V6PtMg (Pm-3)

This crystal was derived from V6PtIn (Pm-3; itself a constructed crystal) by replacing In by Mg.

Structure relaxed by r2SCAN in our DFT code. Also run on that structure: the hybrid HSE06 (our DFT code). Relaxed separately: PBEsol (our DFT code) and the machine-learned potential MACE-MPA-0.

Computing times, on virtual CPUs of a shared Intel Xeon server
Method | k-points | One run
r2SCAN (our DFT code) | 7×7×7 | 44 s on 1 CPU
PBEsol (our DFT code) | 7×7×7 | 26 s on 1 CPU
MS-PBEl (VASP) | 7×7×7 | not given
r2SCAN+D3(BJ) (our DFT code) | 7×7×7 | 26 s on 1 CPU
HSE06 (our DFT code) | 6×6×6 | 60 s on 4 CPUs
MACE-MPA-0 | n/a | 1.1 s on 1 CPU
PBEsol+DMFT (w2dynamics) | 10×10×10 | not given
One run is the wall time to compute the 8-atom cell from scratch, at fixed geometry with those k-points, plus any analysis of its bands, orbitals and charges, which differs between methods. DMFT's k-points and times are for primitive cells, which can have fewer atoms, and one run covers its bands and all the iterations of its loop.

HSE06 tends to make a metal's bands too wide and its moments too large, so a GGA is often nearer to measurement. The density of states is a broadened average over interpolated bands, and can be 20% or more from the value at the Fermi level itself. A review of the runs doubts the density of states from r2SCAN (our DFT code), r2SCAN+D3(BJ) (our DFT code) and MS-PBEl (VASP), as the average over energy may be far from the value at the Fermi level itself, and can even change the other way.

{"space_group": "Pm-3 (No. 200)", "abc_angstrom": [4.819, 4.819, 4.819], "angles": [90, 90, 90], "sites": [["V", "6f", 0, 0.5, 0.245], ["Mg", "1b", 0.5, 0.5, 0.5], ["Pt", "1a", 0, 0, 0]]}

At 0 K, r2SCAN finds no imaginary vibration in a supercell of 216 atoms.

Property | Method and value
Formation energy (eV/atom) | r2SCAN gives −0.063, PBEsol gives −0.045, MACE-MPA-0 gives −0.008
Volume per atom (Å³) | r2SCAN gives 13.99, PBEsol gives 13.73, MACE-MPA-0 gives 14.37
Bulk modulus (GPa) | PBEsol gives 187, MACE-MPA-0 gives 138
Density of states at E_F (states/eV per atom) | r2SCAN gives 1.12, HSE06 gives 0.78, PBEsol gives 1.29
Shear modulus (GPa) | PBEsol gives 75, MACE-MPA-0 gives 45
Debye temperature from elasticity (K) | PBEsol gives 428, MACE-MPA-0 gives 337
Highest phonon at Γ (cm⁻¹) | PBEsol gives 380, MACE-MPA-0 gives 332

It has no band gap in r2SCAN, and the states at the Fermi level are mainly V d. It has none in HSE06 either. Dynamical mean-field theory (PBEsol+DMFT in w2dynamics; U = 4.9 eV and J = 0.64 eV on V d) describes the paramagnet at 600 K. Such results depend on U and J. The paramagnet is a Fermi liquid. It has a mass enhancement of 1.4 and no large unscreened d moment.